Relaxed structures: I4/mmm TiH2(101) on Pna21 MgGeN2(100)

4 cells of TiH2(101) on 1 of MgGeN2(100), with [10-1] along [001]; the film is strained by +3.2% and −1.7% in the plane and −0.8% along its normal. The learned potential PET-MAD placed the film on the substrate, for up to three pairs of terminations. DFT then relaxed up to 6 Å on each side of the interface, with the rest of the substrate held and the rest of the film rigid, and the same atoms of each slab alone.

The interface (14 Ge, 32 H, 14 Mg, 28 N and 16 Ti atoms), relaxed in r2SCAN+rVV10:
104
Lattice="5.1618 0 0 0 6.5931 0 0 0 43.2" pbc="T T F"
N 0.492 5.69 7.614
Mg 2.482 5.778 7.709
N 0.689 2.592 7.907
Ge 2.422 2.523 8.136
N 3.291 4.041 8.47
Ge 0.016 4.23 8.497
Mg 5.158 0.777 8.553
N 3.08 0.938 8.701
N 0.474 4.229 10.366
Ge 2.527 0.809 10.54
Mg 2.58 4.145 10.495
N 0.685 0.701 10.576
N 3.282 5.895 11.25
Ge 5.144 5.75 11.307
N 3.063 2.346 11.447
Mg 5.161 2.481 11.361
N 0.488 5.648 13.103
Ge 2.541 2.467 13.248
Mg 2.58 5.781 13.186
N 0.681 2.59 13.323
N 3.262 4.004 13.983
Mg 0 0.812 14.12
Ge 5.122 4.126 14.058
N 3.069 0.945 14.203
N 0.488 4.242 15.848
Mg 2.58 4.109 15.931
Ge 2.541 0.83 15.993
N 0.681 0.707 16.068
N 3.262 5.886 16.728
Ge 5.122 5.763 16.803
N 3.069 2.351 16.948
Mg 0 2.484 16.865
N 0.488 5.648 18.594
Ge 2.541 2.467 18.738
Mg 2.58 5.781 18.677
N 0.681 2.59 18.814
N 3.262 4.004 19.473
Ge 5.122 4.126 19.549
Mg 0 0.812 19.61
N 3.069 0.945 19.693
N 0.487 4.238 21.333
Mg 2.577 4.116 21.419
Ge 2.546 0.837 21.49
N 0.683 0.714 21.574
N 3.264 5.887 22.219
Ge 5.117 5.756 22.273
N 3.057 2.371 22.428
Mg 0 2.497 22.382
N 0.516 5.598 24.05
Ge 2.567 2.434 24.241
Mg 2.584 5.745 24.2
N 0.706 2.563 24.384
Mg 5.156 0.754 24.974
N 3.266 3.975 24.965
N 3.118 0.912 25.097
Ge 5.128 4.131 25.087
H 1.245 0.706 26.633
H 4.09 5.792 26.636
H 4.128 2.387 26.734
H 1.515 4.088 26.868
Ti 3.133 0.784 27.068
Ti 3.305 4.09 27.125
Ti 0.669 2.425 27.389
Ti 0.606 5.677 27.444
H 2.463 2.427 27.866
H 2.429 5.725 27.901
H 4.928 0.773 27.974
H 4.988 4.047 28.025
H 3.233 0.788 29.195
H 0.665 2.432 29.247
H 3.23 4.075 29.179
H 0.66 5.717 29.28
Ti 4.98 0.787 29.862
Ti 2.443 2.432 29.855
Ti 4.978 4.073 29.893
Ti 2.452 5.732 29.862
H 1.64 0.785 30.479
H 4.219 2.428 30.479
H 1.643 4.081 30.474
H 4.224 5.73 30.486
H 5.129 0.79 31.777
H 2.549 2.438 31.777
H 5.129 4.087 31.777
H 2.549 5.735 31.777
Ti 1.762 0.792 32.377
Ti 4.343 2.44 32.377
Ti 1.762 4.088 32.377
Ti 4.343 5.737 32.377
H 3.554 0.791 33.017
H 0.973 2.439 33.017
H 3.554 4.087 33.017
H 0.973 5.736 33.017
H 1.832 0.794 34.285
H 4.413 2.442 34.285
H 1.832 4.09 34.285
H 4.413 5.739 34.285
Ti 3.627 0.793 34.857
Ti 1.046 2.441 34.857
Ti 3.627 4.089 34.857
Ti 1.046 5.738 34.857
H 0.216 0.798 35.639
H 2.797 2.446 35.639
H 0.216 4.095 35.639
H 2.797 5.743 35.639

The strained slab of I4/mmm TiH2(101) alone (32 H and 16 Ti atoms), relaxed in r2SCAN+rVV10:
48
Lattice="5.1618 0 0 0 6.5931 0 0 0 22.4" pbc="T T F"
H 1.271 0.773 6.59
H 3.852 2.421 6.59
H 1.271 4.069 6.591
H 3.852 5.717 6.591
Ti 3.02 0.773 7.426
Ti 0.439 2.421 7.426
Ti 3.02 4.069 7.426
Ti 0.44 5.717 7.426
H 4.818 0.772 7.99
H 2.237 2.42 7.99
H 4.818 4.068 7.99
H 2.237 5.717 7.99
H 3.132 0.768 9.287
H 0.551 2.416 9.287
H 3.131 4.065 9.287
H 0.551 5.713 9.287
Ti 4.923 0.767 9.944
Ti 2.342 2.415 9.944
Ti 4.922 4.063 9.945
Ti 2.341 5.712 9.945
H 1.558 0.766 10.552
H 4.139 2.414 10.552
H 1.558 4.063 10.551
H 4.139 5.711 10.552
H 5.084 0.761 11.839
H 2.503 2.409 11.839
H 5.084 4.057 11.839
H 2.503 5.706 11.839
Ti 1.717 0.763 12.439
Ti 4.298 2.411 12.439
Ti 1.717 4.059 12.439
Ti 4.298 5.707 12.439
H 3.509 0.762 13.079
H 0.928 2.41 13.079
H 3.509 4.058 13.079
H 0.928 5.707 13.079
H 1.787 0.765 14.348
H 4.368 2.413 14.348
H 1.787 4.061 14.348
H 4.368 5.71 14.348
Ti 3.582 0.764 14.92
Ti 1.001 2.412 14.92
Ti 3.582 4.06 14.92
Ti 1.001 5.709 14.92
H 0.171 0.769 15.701
H 2.752 2.417 15.701
H 0.171 4.066 15.701
H 2.752 5.714 15.701
